Relaxed structures from a DFT study of these cases:
- Ge on Zn's site with added H near the interface of amorphous Al2O3 on amorphous InGaZn4O7
- Ge on Zn's site near the interface of amorphous Al2O3 on amorphous InGaZn4O7

They can include metastable forms and reference structures, such as a clean host or a free molecule. Learned potentials proposed many of the starting structures, and made any amorphous part.

A periodic cell (Al52Ga11GeHIn11O155Zn43, charge +1), relaxed in HSE06:
274
Lattice="11 0 0 0 11 0 0 0 25.5228" pbc="T T T"
Zn 3.575 4.384 0.005
Zn 0.557 1.339 0.123
O 5.526 3.896 0.151
O 8.556 7.752 0.162
Al 10.682 4.586 0.308
Zn 2.258 6.947 0.32
Zn 10.515 7.893 0.377
Zn 5.091 8.63 0.361
Ga 6.644 0.487 0.483
In 7.567 5.819 0.639
O 6.996 9.718 0.576
O 3.201 8.825 0.75
Zn 8.633 2.288 1.378
O 3.015 5.598 1.402
O 6.027 7.193 1.409
O 3.978 1.858 1.654
O 10.448 1.543 1.791
O 7.787 3.966 2.036
O 6.887 1.347 2.091
O 10.873 4.465 2.097
O 0.89 7.577 2.075
In 7.758 8.437 2.099
In 5.74 3.18 2.229
Zn 4.483 6.494 2.349
Zn 1.386 5.677 2.537
O 8.685 6.58 2.549
Zn 2.378 8.867 2.582
Zn 10.698 10.88 2.736
Ga 3.087 0.951 2.999
O 9.551 9.332 2.961
O 1.693 10.679 2.994
Zn 0.367 2.773 3.118
O 4.915 4.856 3.287
Zn 10.507 7.652 3.477
In 8.98 4.795 3.593
O 3.825 7.89 3.591
O 6.988 9.546 3.652
Zn 6.345 0.604 3.821
O 2.21 2.426 3.772
O 4.422 10.987 3.803
O 5.538 2.505 4.347
O 1.995 5.429 4.415
Zn 5.292 8.928 4.406
In 3.492 3.831 4.602
Ga 8.677 9.967 4.612
O 10.255 3.384 4.662
O 10.305 0.134 4.764
Zn 5.813 5.695 4.808
O 1.011 8.397 4.808
O 9.996 6.315 4.999
Zn 2.669 7.258 5.048
Zn 1.116 10.369 5.011
O 7.627 4.963 5.248
O 7.691 0.388 5.351
O 6.425 7.338 5.552
Zn 4.288 0.493 5.675
In 0.438 4.792 5.705
Zn 9.458 1.496 5.931
Ga 8.202 6.809 5.864
O 8.972 8.629 5.873
In 6.479 3.179 6.147
O 4.681 4.63 6.058
O 2.429 0.205 6.159
O 5.039 9.693 6.176
In 10.861 7.964 6.51
O 1.833 3.548 6.696
O 3.329 7.621 6.828
Zn 6.608 10.76 6.867
O 5.394 1.422 7.001
Zn 1.567 1.628 7.052
O 8.247 2.436 7.128
Zn 5.395 8.059 7.199
Zn 2.914 9.544 7.287
O 0.588 6.153 7.353
O 10.747 1.373 7.609
O 0.906 9.306 7.62
O 8.721 6.761 7.708
Zn 4.708 5.106 7.943
O 6.253 3.969 8.155
Zn 2.317 6.793 8.224
O 6.797 9.589 8.393
Zn 4.264 1.191 8.586
Zn 9.784 2.759 8.585
Ga 2.026 3.786 8.556
O 5.715 6.706 8.561
Zn 0.15 10.744 8.615
Zn 7.36 5.497 8.722
Zn 7.071 2.31 8.751
Zn 10.261 5.594 8.785
O 3.94 10.258 8.808
O 2.584 2.079 8.958
In 8.366 8.451 8.97
O 3.139 5.131 9.09
O 0.415 3.995 9.391
O 8.808 4.358 9.362
O 9.579 10.017 9.661
O 5.775 1.385 9.895
O 2.357 7.693 9.897
Zn 5.701 10.201 10.031
O 8.624 1.934 10.104
O 10.48 6.949 10.173
O 1.295 10.955 10.274
O 7.748 7.012 10.411
Zn 5.635 7.166 10.427
In 2.951 9.57 10.518
Ga 8.585 0.23 10.757
Ga 8.414 3.584 11.118
Ga 1.097 7.187 11.075
In 2.235 1.683 11.181
Zn 3.48 5.143 11.198
O 4.813 8.735 11.177
Ga 5.433 2.474 11.328
Zn 10.953 10.088 11.332
O 7.202 10.228 11.285
O 3.756 3.23 11.407
O 6.625 3.89 11.364
Zn 0.357 4.344 11.375
O 3.745 0.216 11.556
Ge 9.184 6.893 11.572
O 9.509 4.976 11.845
O 0.485 2.541 12.021
O 1.68 5.699 12.029
O 4.988 6.104 11.983
O 0.931 8.682 12.084
O 9.682 0.155 12.239
O 8.41 2.536 12.888
Zn 6.481 5.227 12.87
Zn 4.721 7.828 12.981
O 5.542 1.662 13.104
Ga 10.087 1.785 13.064
Zn 7.41 9.685 13.059
Al 4.075 0.531 13.236
O 2.808 1.672 13.482
Zn 10.893 8.427 13.709
O 7.912 6.151 13.832
Zn 4.184 3.2 13.924
Zn 9.626 5.319 13.895
O 2.977 7.583 13.859
Al 2.057 6.081 14.133
O 6.221 8.437 14.138
O 8.904 8.723 14.057
Ga 7.059 2.311 14.168
Zn 1.362 2.732 14.183
O 2.654 4.409 14.238
O 4.133 10.13 14.305
O 10.549 3.794 14.428
O 6.141 3.969 14.404
O 0.285 6.632 14.397
O 10.972 1.245 14.512
O 7.044 10.842 14.643
H 9.075 9.418 14.729
O 1.106 9.653 14.74
Al 2.763 9.035 14.869
Al 7.636 7.489 15.002
Al 5.659 9.843 15.326
Al 0.231 10.943 15.582
O 7.781 1.925 15.844
O 4.118 2.753 15.853
Al 6.119 4.967 15.957
O 9.553 10.276 16.006
Al 7.986 0.193 16.106
Al 3.001 4.178 16.141
O 4.415 5.343 16.105
O 2.042 6.053 16.078
O 6.583 6.64 16.146
Al 10.737 3.737 16.155
Al 0.386 6.669 16.223
O 1.435 3.156 16.268
O 8.985 7.454 16.375
O 3.208 8.697 16.495
O 5.257 0.145 16.642
O 6.54 9.052 16.699
O 7.594 4.395 16.847
O 10.363 5.369 16.761
O 0.827 0.461 17.07
Al 4.721 1.76 17.118
O 0.4 8.24 17.084
Al 9.727 8.863 17.126
O 9.838 2.83 17.286
Al 3.481 6.217 17.449
Al 7.97 2.724 17.51
Al 8.708 5.67 17.512
Al 1.532 1.923 17.588
O 7.693 0.1 17.847
Al 6.345 7.52 17.761
Al 2.04 8.709 17.791
O 3.208 1.51 18.023
O 6.069 2.567 18.05
O 3.04 4.529 17.957
Al 6.072 10.304 18.042
O 4.984 6.526 18.406
O 7.667 6.649 18.598
O 2.445 7.186 18.553
O 9.477 9.489 18.739
O 2.261 10.032 18.896
O 1.028 2.9 18.969
O 5.815 8.841 19.02
O 8.686 2.015 19.149
Al 10.143 3.141 19.132
O 9.173 4.681 19.066
Al 8.916 0.233 19.279
Al 3.352 0.351 19.325
O 5.131 0.246 19.368
Al 2.466 4.095 19.546
Al 5.716 3.109 19.69
O 1.123 5.301 20.032
O 3.931 3.066 20.148
O 6.429 4.693 20.058
Al 8.125 5.662 20.124
Al 5.182 5.938 20.056
Al 10.004 8.548 20.113
O 0.726 8.416 20.159
O 10.669 0.303 20.276
Al 2.022 6.961 20.287
Al 1.181 10.154 20.438
O 9.288 7.048 20.458
O 3.562 5.571 20.615
Al 4.998 8.644 20.569
O 7.764 10.807 20.589
O 2.436 0.431 20.828
Al 6.132 0.37 20.93
O 10.476 3.09 20.974
O 3.285 8.326 20.962
O 5.951 2.108 21.141
O 5.841 7.173 21.165
Al 0.526 4.43 21.415
O 5.281 9.986 21.649
Al 10.736 1.479 21.67
O 9.545 9.217 21.689
Al 4.322 2.615 21.86
O 2.13 3.803 22.011
O 8.353 5.566 22.006
O 1.812 6.634 22.111
Al 9.012 7.298 22.19
Al 8.418 10.502 22.248
O 0.951 10.077 22.379
O 9.237 1.145 22.539
Al 3.263 5.338 22.476
Al 2.341 0.328 22.602
Al 2.951 8.062 22.724
O 3.976 1.143 22.779
O 4.696 4.082 22.822
O 1.063 1.634 22.933
O 6.821 0.343 22.961
O 10.759 4.861 22.962
O 7.62 7.952 22.993
O 4.198 6.832 23.135
Al 5.963 7.227 23.059
Al 8.939 4.602 23.32
O 10.416 7.502 23.285
O 7.544 3.399 23.39
Al 10.604 9.319 23.369
Al 5.053 10.546 23.379
Al 7.883 1.682 23.528
O 3.256 9.837 23.474
Al 0.805 6.364 23.635
Al 1.639 3.284 23.74
O 8.947 9.96 23.916
Al 6.036 4.236 23.986
O 2.276 5.098 24.07
O 5.751 8.87 24.081
O 6.525 5.896 24.197
O 1.921 7.866 24.197
Al 7.69 8.883 24.546
O 3.003 2.736 24.737
Al 2.116 9.562 24.983
O 5.05 0.397 25.069
O 0.383 3.172 25.066
O 9.067 4.747 25.106
O 0.294 9.541 25.084
O 7.995 1.477 25.248
O 0.349 6.149 25.411
O 2.18 0.317 25.463
Al 3.623 1.346 25.518

A periodic cell (Al52Ga11GeHIn11O155Zn43, charge +1), relaxed in HSE06:
274
Lattice="11 0 0 0 11 0 0 0 25.5228" pbc="T T T"
Al 3.603 1.304 0.028
Zn 3.559 4.346 0.06
Zn 0.55 1.317 0.195
O 5.51 3.869 0.155
O 8.566 7.728 0.172
Al 10.655 4.568 0.316
Zn 2.276 6.901 0.288
Zn 5.055 8.606 0.332
Ga 6.628 0.435 0.464
Zn 10.514 7.89 0.488
In 7.495 5.773 0.639
O 6.988 9.674 0.56
O 3.159 8.789 0.748
Zn 8.63 2.187 1.393
O 2.95 5.571 1.429
O 5.917 7.182 1.364
O 3.96 1.794 1.689
O 10.443 1.489 1.839
O 7.753 3.816 2.028
O 6.849 1.276 2.079
O 10.818 4.438 2.105
In 7.719 8.379 2.109
In 5.705 3.098 2.249
O 0.798 7.595 2.165
Zn 4.435 6.466 2.369
O 8.363 6.432 2.495
Zn 1.297 5.702 2.553
Zn 2.356 8.847 2.584
Zn 10.732 10.845 2.844
O 9.524 9.311 2.955
Ga 3.07 0.898 3.067
O 1.694 10.626 3.077
Zn 0.344 2.752 3.156
O 4.853 4.771 3.261
In 8.945 4.706 3.526
O 3.757 7.852 3.625
Zn 10.556 7.767 3.728
O 6.947 9.505 3.652
Zn 6.372 0.495 3.779
O 2.191 2.418 3.762
O 4.441 10.892 3.783
O 5.422 2.383 4.432
O 1.925 5.444 4.424
Zn 5.204 8.96 4.399
In 3.398 3.861 4.624
Ga 8.654 9.936 4.609
O 10.242 3.313 4.715
Zn 5.79 5.64 4.73
O 10.305 0.097 4.839
O 9.909 6.176 4.814
O 0.919 8.374 5.049
Zn 2.57 7.269 5.094
O 7.548 4.821 5.158
Zn 1.123 10.359 5.268
O 7.681 0.363 5.355
O 6.413 7.263 5.477
Zn 4.452 0.687 5.594
In 0.333 4.892 5.728
O 8.976 8.482 5.687
Ga 8.216 6.701 5.764
Zn 9.477 1.578 5.897
O 2.597 0.457 6.048
In 6.468 3.178 6.135
O 4.65 4.628 6.055
O 5.044 9.684 6.251
O 1.791 3.676 6.693
O 3.341 7.645 6.836
Zn 1.525 1.742 6.869
In 10.782 8.236 6.888
Zn 6.649 10.701 6.905
Zn 5.357 7.88 7.05
O 5.505 1.403 7.109
O 8.241 2.473 7.157
Zn 3.117 9.682 7.238
O 0.551 6.255 7.411
O 1.1 9.768 7.411
O 10.777 1.57 7.616
O 8.608 6.418 7.562
Zn 4.646 5.08 7.946
O 6.147 3.885 8.188
Zn 2.317 6.842 8.22
Ga 1.926 3.894 8.538
Zn 7.296 5.394 8.515
Zn 4.224 1.287 8.559
Zn 9.69 2.905 8.556
O 5.71 6.686 8.555
O 7.01 9.793 8.563
Zn 0.213 10.946 8.648
Zn 6.979 2.197 8.708
In 8.7 8.599 8.728
Zn 10.167 5.796 8.84
O 3.909 10.386 8.901
O 2.613 2.245 8.994
O 3.106 5.176 9.138
O 0.348 4.133 9.426
O 8.757 4.496 9.482
O 2.27 7.834 9.83
O 9.718 10.251 9.816
Zn 5.674 10.267 9.931
O 5.721 1.358 9.998
O 8.536 2.034 10.119
O 1.273 0.093 10.327
Zn 5.66 7.296 10.352
O 10.428 7.025 10.521
O 7.758 7.501 10.639
In 2.908 9.684 10.617
Ga 8.642 0.364 10.777
In 2.224 1.8 11.055
Ga 8.355 3.686 11.128
Ga 1.158 7.306 11.134
O 4.829 8.873 11.149
H 7.471 9.29 11.094
Zn 3.514 5.15 11.178
Ga 5.422 2.459 11.415
O 6.565 3.917 11.411
Zn 0.349 4.487 11.37
O 7.303 10.201 11.418
Zn 10.947 10.175 11.431
O 3.758 3.243 11.621
Ge 9.028 6.975 11.739
O 3.555 0.349 11.814
O 9.495 5.144 11.928
O 4.977 6.219 11.893
O 0.625 2.704 12.108
O 1.734 5.783 12.065
O 1.223 8.885 12.065
O 9.612 0.304 12.392
O 9.476 8.448 12.687
Zn 6.409 5.332 12.802
O 8.478 2.701 12.869
Zn 4.755 7.932 12.932
O 5.694 1.611 13.151
Ga 10.178 2.011 13.172
Zn 8.222 9.87 13.21
Al 4.155 0.538 13.428
O 8.018 6.37 13.487
Zn 0.179 8.535 13.713
Zn 9.646 5.318 13.938
O 3.017 7.558 13.87
Zn 4.316 3.278 14.04
Ga 7.128 2.465 14.126
Al 2.057 6.072 14.054
O 6.274 8.323 14.144
O 3.205 1.682 14.246
Zn 1.583 2.696 14.184
O 2.726 4.426 14.243
O 6.208 4.106 14.336
O 0.254 6.64 14.256
O 4.241 10.004 14.349
O 0.26 1.221 14.364
O 10.478 3.707 14.418
O 7.263 10.623 14.643
O 1.279 9.641 14.867
Al 7.532 7.381 14.966
Al 2.898 8.927 14.971
Al 5.812 9.746 15.256
Al 0.389 0.014 15.563
O 7.819 1.904 15.753
O 9.033 7.879 15.776
O 9.726 10.44 15.935
Al 8.138 0.207 16.027
O 4.359 5.681 16.007
O 1.863 6.008 16.005
O 4.602 3.229 16.134
Al 10.757 3.764 16.136
Al 5.905 4.777 16.068
Al 0.241 6.694 16.089
Al 2.993 4.414 16.158
O 6.862 6.355 16.201
O 1.492 3.257 16.254
O 5.363 0.159 16.544
O 10.091 5.428 16.549
O 3.194 8.403 16.608
O 6.411 8.9 16.707
Al 9.731 8.969 16.948
O 7.395 4.147 16.968
O 0.895 0.567 17.06
Al 4.849 1.774 17.11
O 0.331 8.187 17.056
O 9.843 2.865 17.253
Al 3.508 6.478 17.406
Al 1.627 2.007 17.546
Al 8.528 5.374 17.526
Al 7.959 2.541 17.553
O 7.744 0.034 17.743
Al 6.416 7.466 17.807
O 3.291 1.52 17.926
O 3.08 4.704 17.932
Al 1.923 8.639 17.853
Al 6.09 10.251 17.992
O 6.166 2.343 18.2
O 5.025 6.542 18.42
O 7.776 6.601 18.554
O 2.406 7.167 18.618
O 9.477 9.427 18.645
O 2.216 10.039 18.827
O 1.089 2.946 18.922
O 8.784 1.905 19.104
Al 10.195 3.073 19.115
O 9.161 4.575 19.067
O 5.954 8.814 19.066
O 5.095 0.141 19.318
Al 8.95 0.142 19.258
Al 3.333 0.338 19.256
Al 2.513 4.184 19.5
Al 5.727 3.084 19.723
O 6.444 4.681 20.034
Al 9.99 8.494 20.045
O 3.93 3.082 20.098
O 1.122 5.278 20.063
Al 8.176 5.611 20.142
Al 5.181 5.916 20.071
O 0.721 8.406 20.108
O 10.662 0.248 20.248
Al 2.011 6.938 20.329
O 9.326 6.982 20.445
Al 1.167 10.137 20.416
O 7.746 10.788 20.543
O 3.559 5.552 20.62
Al 5.021 8.625 20.562
O 2.432 0.409 20.782
Al 6.105 0.336 20.888
O 10.527 3.021 20.94
O 3.292 8.307 20.959
O 5.894 2.062 21.145
O 5.841 7.144 21.173
Al 0.562 4.355 21.429
O 9.504 9.168 21.622
O 5.266 9.971 21.638
Al 10.736 1.416 21.668
Al 4.24 2.61 21.842
O 2.175 3.748 22.041
O 8.366 5.527 21.998
O 1.818 6.607 22.125
Al 9.016 7.28 22.171
Al 8.398 10.462 22.215
O 0.923 10.063 22.344
O 9.221 1.107 22.506
Al 3.268 5.312 22.507
Al 2.331 0.302 22.576
Al 2.96 8.044 22.73
O 3.942 1.126 22.759
O 4.694 4.058 22.806
O 6.817 0.307 22.944
O 1.057 1.604 22.924
O 10.769 4.801 22.961
O 7.623 7.902 23.002
O 4.196 6.806 23.142
Al 5.961 7.199 23.07
O 10.422 7.473 23.246
Al 8.929 4.574 23.333
O 7.538 3.358 23.384
Al 10.601 9.282 23.37
Al 5.043 10.529 23.367
Al 7.88 1.638 23.522
O 3.232 9.821 23.465
Al 0.791 6.34 23.645
Al 1.633 3.247 23.774
O 8.946 9.921 23.874
Al 6.022 4.187 23.985
O 2.27 5.073 24.089
O 5.736 8.848 24.056
O 6.517 5.848 24.181
O 1.913 7.845 24.188
Al 7.706 8.845 24.553
O 2.998 2.704 24.767
Al 2.09 9.539 24.988
O 5.028 0.371 25.055
O 0.374 3.143 25.092
O 9.048 4.732 25.105
O 0.278 9.503 25.074
O 7.991 1.417 25.239
O 0.338 6.138 25.427
O 2.157 0.285 25.486
